Relaxed structures: P63/mmc Zr(0001) on P212121 BaSiO3(001)

14 cells of Zr(0001) on 5 of BaSiO3(001), with [1-100] along [010]; the film is strained by +0.9% and −0.5% in the plane and −0.1% along its normal. The learned potential PET-MAD placed the film on the substrate, for up to three pairs of terminations. DFT then relaxed up to 6 Å on each side of the interface, with the rest of the substrate held and the rest of the film rigid, and the same atoms of each slab alone.

The interface (Ba30O90Si30Zr70), relaxed in r2SCAN+rVV10:
220
Lattice="0 5.5765 0 -22.8471 0 0 0 0 43.2" pbc="T T F"
O -19.374 2.272 6.866
O -14.805 2.272 6.866
O -10.235 2.272 6.866
O -5.666 2.272 6.866
O -1.097 2.272 6.866
Ba -21.589 3.793 7.156
Ba -17.02 3.793 7.156
Ba -12.45 3.793 7.156
Ba -7.881 3.793 7.156
Ba -3.311 3.793 7.156
O -19.38 5.154 7.653
O -14.811 5.154 7.653
O -10.241 5.154 7.653
O -5.672 5.154 7.653
O -1.102 5.154 7.653
Si -19.076 1.128 7.922
Si -14.507 1.128 7.922
Si -9.937 1.128 7.922
Si -5.368 1.128 7.922
Si -0.798 1.128 7.922
O -22.007 1.173 8.303
O -17.437 1.173 8.303
O -12.868 1.173 8.303
O -8.299 1.173 8.303
O -3.729 1.173 8.303
O -19.721 1.515 9.432
O -15.151 1.515 9.432
O -10.582 1.515 9.432
O -6.013 1.515 9.432
O -1.443 1.515 9.432
Si -21.345 1.656 9.751
Si -16.775 1.656 9.751
Si -12.206 1.656 9.751
Si -7.636 1.656 9.751
Si -3.067 1.656 9.751
O -21.642 3.227 9.94
O -17.072 3.227 9.94
O -12.503 3.227 9.94
O -7.934 3.227 9.94
O -3.364 3.227 9.94
Ba -19.302 4.535 10.606
Ba -14.733 4.535 10.606
Ba -10.164 4.535 10.606
Ba -5.594 4.535 10.606
Ba -1.025 4.535 10.606
O -21.688 0.664 10.955
O -17.119 0.664 10.955
O -12.549 0.664 10.955
O -7.98 0.664 10.955
O -3.41 0.664 10.955
O -19.436 3.43 12.99
O -14.866 3.43 12.99
O -10.297 3.43 12.99
O -5.727 3.43 12.99
O -1.158 3.43 12.99
Ba -21.793 1.756 13.313
Ba -17.224 1.756 13.313
Ba -12.654 1.756 13.313
Ba -8.085 1.756 13.313
Ba -3.515 1.756 13.313
O -19.449 0.448 13.9
O -14.879 0.448 13.9
O -10.31 0.448 13.9
O -5.74 0.448 13.9
O -1.171 0.448 13.9
Si -19.749 4.471 14.164
Si -15.179 4.471 14.164
Si -10.61 4.471 14.164
Si -6.04 4.471 14.164
Si -1.471 4.471 14.164
O -21.371 4.358 14.533
O -16.802 4.358 14.533
O -12.232 4.358 14.533
O -7.663 4.358 14.533
O -3.093 4.358 14.533
O -19.086 4.007 15.622
O -14.517 4.007 15.622
O -9.948 4.007 15.622
O -5.378 4.007 15.622
O -0.809 4.007 15.622
Si -22.034 3.893 15.991
Si -17.464 3.893 15.991
Si -12.895 3.893 15.991
Si -8.325 3.893 15.991
Si -3.756 3.893 15.991
O -21.733 2.341 16.254
O -17.164 2.341 16.254
O -12.595 2.341 16.254
O -8.025 2.341 16.254
O -3.456 2.341 16.254
Ba -19.508 1.032 16.841
Ba -14.939 1.032 16.841
Ba -10.37 1.032 16.841
Ba -5.8 1.032 16.841
Ba -1.231 1.032 16.841
O -21.72 4.935 17.164
O -17.151 4.935 17.164
O -12.582 4.935 17.164
O -8.012 4.935 17.164
O -3.443 4.935 17.164
O -19.347 2.068 19.224
O -10.195 2.071 19.201
O -1.028 2.085 19.185
O -14.766 2.034 19.358
O -5.54 2.021 19.368
Ba -21.592 3.732 19.443
Ba -17.027 3.71 19.492
Ba -12.492 3.73 19.516
Ba -7.872 3.729 19.498
Ba -3.326 3.719 19.514
O -19.364 5.029 20.02
O -1.139 5.058 20.005
O -14.849 4.997 20.107
O -10.247 5.045 20.056
O -5.661 4.994 20.124
Si -0.759 0.997 20.325
Si -19.063 0.984 20.363
Si -9.913 1.002 20.358
Si -14.541 0.937 20.501
Si -5.332 0.931 20.52
O -21.994 0.959 20.745
O -8.303 1.046 20.786
O -17.464 1.057 20.812
O -12.938 0.91 20.967
O -3.751 0.883 21.062
O -19.75 1.402 21.823
O -10.582 1.496 21.793
O -1.377 1.515 21.772
O -15.253 1.309 21.988
O -6.074 1.321 21.977
Si -21.357 1.618 22.134
O -21.625 3.192 22.123
Si -12.167 1.623 22.248
Si -7.687 1.644 22.218
Si -16.865 1.658 22.247
O -7.859 3.236 22.208
O -17.019 3.253 22.235
Si -2.94 1.637 22.299
O -12.527 3.179 22.259
O -3.331 3.187 22.305
Ba -19.331 4.315 22.902
Ba -10.142 4.329 22.938
Ba -0.927 4.364 22.927
Ba -5.543 4.335 23.037
Ba -14.686 4.357 23.054
O -21.715 0.751 23.446
O -8.235 0.812 23.485
O -17.477 0.864 23.513
O -12.299 0.728 23.58
O -2.939 0.785 23.667
Zr -21.634 0.891 25.568
Zr -8.5 0.945 25.59
Zr -18.09 0.999 25.558
Zr -11.909 0.877 25.656
Zr -2.263 0.908 25.684
Zr -19.934 3.834 26.322
Zr -16.721 3.801 26.348
Zr -0.439 3.797 26.349
Zr -13.423 3.747 26.409
Zr -3.678 3.749 26.373
Zr -10.192 3.794 26.386
Zr -6.988 3.778 26.371
Zr -15.04 0.856 26.475
Zr -5.367 0.854 26.462
Zr -0.379 1.749 28.519
Zr -20.016 1.762 28.497
Zr -16.862 1.828 28.631
Zr -10.199 1.775 28.561
Zr -13.326 1.823 28.678
Zr -7.078 1.846 28.656
Zr -3.549 1.807 28.655
Zr -21.614 4.637 28.717
Zr -18.339 4.682 28.711
Zr -11.858 4.703 28.728
Zr -8.533 4.718 28.721
Zr -2.058 4.667 28.719
Zr -15.111 4.489 28.819
Zr -5.309 4.494 28.809
Zr -21.623 0.918 31.267
Zr -18.359 0.918 31.267
Zr -15.095 0.918 31.267
Zr -11.831 0.918 31.267
Zr -8.567 0.918 31.267
Zr -5.303 0.918 31.267
Zr -2.039 0.918 31.267
Zr -19.991 3.706 31.267
Zr -16.727 3.706 31.267
Zr -13.463 3.706 31.267
Zr -10.199 3.706 31.267
Zr -6.935 3.706 31.267
Zr -3.671 3.706 31.267
Zr -0.407 3.706 31.267
Zr -19.99 1.82 33.873
Zr -16.727 1.82 33.873
Zr -13.463 1.82 33.873
Zr -10.199 1.82 33.873
Zr -6.935 1.82 33.873
Zr -3.671 1.82 33.873
Zr -0.407 1.82 33.873
Zr -21.622 4.608 33.873
Zr -18.358 4.608 33.873
Zr -15.095 4.608 33.873
Zr -11.831 4.608 33.873
Zr -8.567 4.608 33.873
Zr -5.303 4.608 33.873
Zr -2.039 4.608 33.873
Zr -21.635 0.914 36.297
Zr -18.371 0.914 36.297
Zr -15.107 0.914 36.297
Zr -11.843 0.914 36.297
Zr -8.579 0.914 36.297
Zr -5.315 0.914 36.297
Zr -2.051 0.914 36.297
Zr -20.003 3.703 36.297
Zr -16.739 3.703 36.297
Zr -13.475 3.703 36.297
Zr -10.211 3.703 36.297
Zr -6.947 3.703 36.297
Zr -3.683 3.703 36.297
Zr -0.419 3.703 36.297

The strained slab of P63/mmc Zr(0001) alone (Zr70), relaxed in r2SCAN+rVV10:
70
Lattice="0 5.5765 0 -22.8471 0 0 0 0 24" pbc="T T F"
Zr -21.593 0.877 6.975
Zr -18.329 0.877 6.975
Zr -15.065 0.877 6.975
Zr -11.801 0.877 6.975
Zr -8.537 0.877 6.975
Zr -5.273 0.877 6.975
Zr -2.01 0.877 6.975
Zr -19.961 3.665 6.975
Zr -16.697 3.665 6.975
Zr -13.433 3.665 6.975
Zr -10.169 3.665 6.975
Zr -6.905 3.665 6.975
Zr -3.641 3.665 6.975
Zr -0.378 3.665 6.975
Zr -19.958 1.778 9.379
Zr -16.694 1.778 9.379
Zr -13.43 1.778 9.379
Zr -10.166 1.778 9.379
Zr -6.903 1.778 9.379
Zr -3.639 1.778 9.379
Zr -0.375 1.778 9.379
Zr -21.59 4.566 9.379
Zr -18.326 4.566 9.379
Zr -15.062 4.566 9.379
Zr -11.798 4.566 9.379
Zr -8.534 4.566 9.379
Zr -5.271 4.566 9.379
Zr -2.007 4.566 9.379
Zr -21.591 0.878 11.996
Zr -18.327 0.878 11.996
Zr -15.063 0.878 11.996
Zr -11.8 0.878 11.996
Zr -8.536 0.878 11.996
Zr -5.272 0.878 11.996
Zr -2.008 0.878 11.996
Zr -19.959 3.666 11.996
Zr -16.695 3.666 11.996
Zr -13.431 3.666 11.996
Zr -10.168 3.666 11.996
Zr -6.904 3.666 11.996
Zr -3.64 3.666 11.996
Zr -0.376 3.666 11.996
Zr -19.959 1.78 14.602
Zr -16.695 1.78 14.602
Zr -13.431 1.78 14.602
Zr -10.167 1.78 14.602
Zr -6.903 1.78 14.602
Zr -3.639 1.78 14.602
Zr -0.376 1.78 14.602
Zr -21.591 4.568 14.602
Zr -18.327 4.568 14.602
Zr -15.063 4.568 14.602
Zr -11.799 4.568 14.602
Zr -8.535 4.568 14.602
Zr -5.271 4.568 14.602
Zr -2.007 4.568 14.602
Zr -21.603 0.874 17.026
Zr -18.339 0.874 17.026
Zr -15.075 0.874 17.026
Zr -11.811 0.874 17.026
Zr -8.548 0.874 17.026
Zr -5.284 0.874 17.026
Zr -2.02 0.874 17.026
Zr -19.971 3.662 17.026
Zr -16.707 3.662 17.026
Zr -13.443 3.662 17.026
Zr -10.18 3.662 17.026
Zr -6.916 3.662 17.026
Zr -3.652 3.662 17.026
Zr -0.388 3.662 17.026
